Relaxed structures from a DFT study of CH3CC adsorbed on Al-terminated γ-TiAl(110)

They can include metastable forms and reference structures, such as a clean host or a free molecule. Learned potentials proposed many of the starting structures, and made any amorphous part.

A slab (Al48C3H3Ti36), relaxed in rev-vdW-DF2 with the first 48 atoms held:
90
Lattice="12.1905 0 0 -4.0635 11.2331 0 0 0 25" pbc="T T F"
Al 0 1.404 6
Al 4.064 1.404 6
Al 8.127 1.404 6
Al 0 4.212 6
Al 4.064 4.212 6
Al 8.127 4.212 6
Al 0 7.021 6
Al 4.064 7.021 6
Al 8.127 7.021 6
Al 0 9.829 6
Al 4.064 9.829 6
Al 8.127 9.829 6
Ti 2.032 0 7.404
Ti 6.095 0 7.404
Ti 10.159 0 7.404
Ti 2.032 2.808 7.404
Ti 6.095 2.808 7.404
Ti 10.159 2.808 7.404
Ti -2.032 5.617 7.404
Ti 2.032 5.617 7.404
Ti 6.095 5.617 7.404
Ti -2.032 8.425 7.404
Ti 2.032 8.425 7.404
Ti 6.095 8.425 7.404
Al 0 1.404 8.808
Al 4.064 1.404 8.808
Al 8.127 1.404 8.808
Al 0 4.212 8.808
Al 4.064 4.212 8.808
Al 8.127 4.212 8.808
Al 0 7.021 8.808
Al 4.064 7.021 8.808
Al 8.127 7.021 8.808
Al 0 9.829 8.808
Al 4.064 9.829 8.808
Al 8.127 9.829 8.808
Ti 2.032 0 10.212
Ti 6.095 0 10.212
Ti 10.159 0 10.212
Ti 2.032 2.808 10.212
Ti 6.095 2.808 10.212
Ti 10.159 2.808 10.212
Ti -2.032 5.617 10.212
Ti 2.032 5.617 10.212
Ti 6.095 5.617 10.212
Ti -2.032 8.425 10.212
Ti 2.032 8.425 10.212
Ti 6.095 8.425 10.212
Al -0.022 1.417 11.634
Al 8.129 1.406 11.638
Al -0.016 4.216 11.634
Al 4.07 4.194 11.649
Al 8.127 4.218 11.635
Al -0.009 7.037 11.632
Al 4.076 7.002 11.629
Al 8.139 7.022 11.636
Al 0.006 9.847 11.633
Al 4.091 9.809 11.61
Al 8.117 9.831 11.628
Al 4.05 1.393 11.653
Ti 1.947 0.019 13.013
Ti -2.017 5.638 13.05
Ti 1.999 5.619 13.028
Ti 2.059 8.402 13.005
Ti 6.114 8.409 13.021
Ti 2.101 11.148 13.035
Ti 10.134 0.009 13.068
Ti 6.113 2.749 13.142
Ti 2.008 2.827 13.059
Ti 10.124 2.818 13.072
Ti 6.115 5.601 13.058
Ti -2.023 8.479 13.082
Al 4.14 9.764 14.336
Al 0.042 9.921 14.338
Al -0.018 1.42 14.369
Al -0.016 4.225 14.357
Al 4.027 4.262 14.357
Al 8.17 4.254 14.364
Al 4.075 7.008 14.351
Al 8.132 7.04 14.36
Al 0.02 7.058 14.37
Al 8.103 9.843 14.363
Al 8.144 1.406 14.455
Al 3.853 1.537 14.517
C 5.959 1.346 14.608
C 5.297 0.251 15.236
C 1.589 11.004 16.634
H 2.653 10.7 16.673
H 0.993 10.135 16.96
H 5.506 0.577 17.371

A slab (Al48C3H3Ti36), relaxed in rev-vdW-DF2 with the first 48 atoms held:
90
Lattice="12.1905 0 0 -4.0635 11.2331 0 0 0 25" pbc="T T F"
Al 0 1.404 6
Al 4.064 1.404 6
Al 8.127 1.404 6
Al 0 4.212 6
Al 4.064 4.212 6
Al 8.127 4.212 6
Al 0 7.021 6
Al 4.064 7.021 6
Al 8.127 7.021 6
Al 0 9.829 6
Al 4.064 9.829 6
Al 8.127 9.829 6
Ti 2.032 0 7.404
Ti 6.095 0 7.404
Ti 10.159 0 7.404
Ti 2.032 2.808 7.404
Ti 6.095 2.808 7.404
Ti 10.159 2.808 7.404
Ti -2.032 5.617 7.404
Ti 2.032 5.617 7.404
Ti 6.095 5.617 7.404
Ti -2.032 8.425 7.404
Ti 2.032 8.425 7.404
Ti 6.095 8.425 7.404
Al 0 1.404 8.808
Al 4.064 1.404 8.808
Al 8.127 1.404 8.808
Al 0 4.212 8.808
Al 4.064 4.212 8.808
Al 8.127 4.212 8.808
Al 0 7.021 8.808
Al 4.064 7.021 8.808
Al 8.127 7.021 8.808
Al 0 9.829 8.808
Al 4.064 9.829 8.808
Al 8.127 9.829 8.808
Ti 2.032 0 10.212
Ti 6.095 0 10.212
Ti 10.159 0 10.212
Ti 2.032 2.808 10.212
Ti 6.095 2.808 10.212
Ti 10.159 2.808 10.212
Ti -2.032 5.617 10.212
Ti 2.032 5.617 10.212
Ti 6.095 5.617 10.212
Ti -2.032 8.425 10.212
Ti 2.032 8.425 10.212
Ti 6.095 8.425 10.212
Al 4.067 1.372 11.597
Al 8.129 1.416 11.641
Al 4.077 4.212 11.592
Al 8.105 4.208 11.639
Al 8.117 7.027 11.631
Al 4.078 7.054 11.598
Al -0.01 9.788 11.625
Al 8.128 9.843 11.639
Al 4.069 9.859 11.63
Al -0.001 1.438 11.657
Al 0.033 4.215 11.692
Al -0.012 6.979 11.657
Ti 2.145 2.78 13.007
Ti 6.024 2.771 13.003
Ti 2.164 5.643 13.012
Ti 6.043 5.658 12.993
Ti 2.063 8.42 13.027
Ti 6.071 8.49 13.023
Ti -1.988 11.195 13.02
Ti 1.978 11.204 13.02
Ti 10.175 0.079 13.091
Ti -2.049 8.359 13.084
Ti 10.072 2.868 13.229
Ti 9.996 5.584 13.211
Al 0.122 1.409 14.348
Al 0.074 6.981 14.33
Al 4.07 1.362 14.352
Al 8.013 1.372 14.354
Al 4.082 4.214 14.357
Al 7.775 4.207 14.384
Al 4.098 7.065 14.351
Al 7.995 7.082 14.367
Al -0.002 9.779 14.359
Al 8.123 9.846 14.36
Al 4.053 9.864 14.354
Al 0.56 4.2 14.587
C -1.334 4.273 14.699
C 9.612 4.24 15.218
C 9.36 4.234 16.725
H 8.294 4.214 17.008
H 9.842 3.346 17.169
H 9.81 5.135 17.172
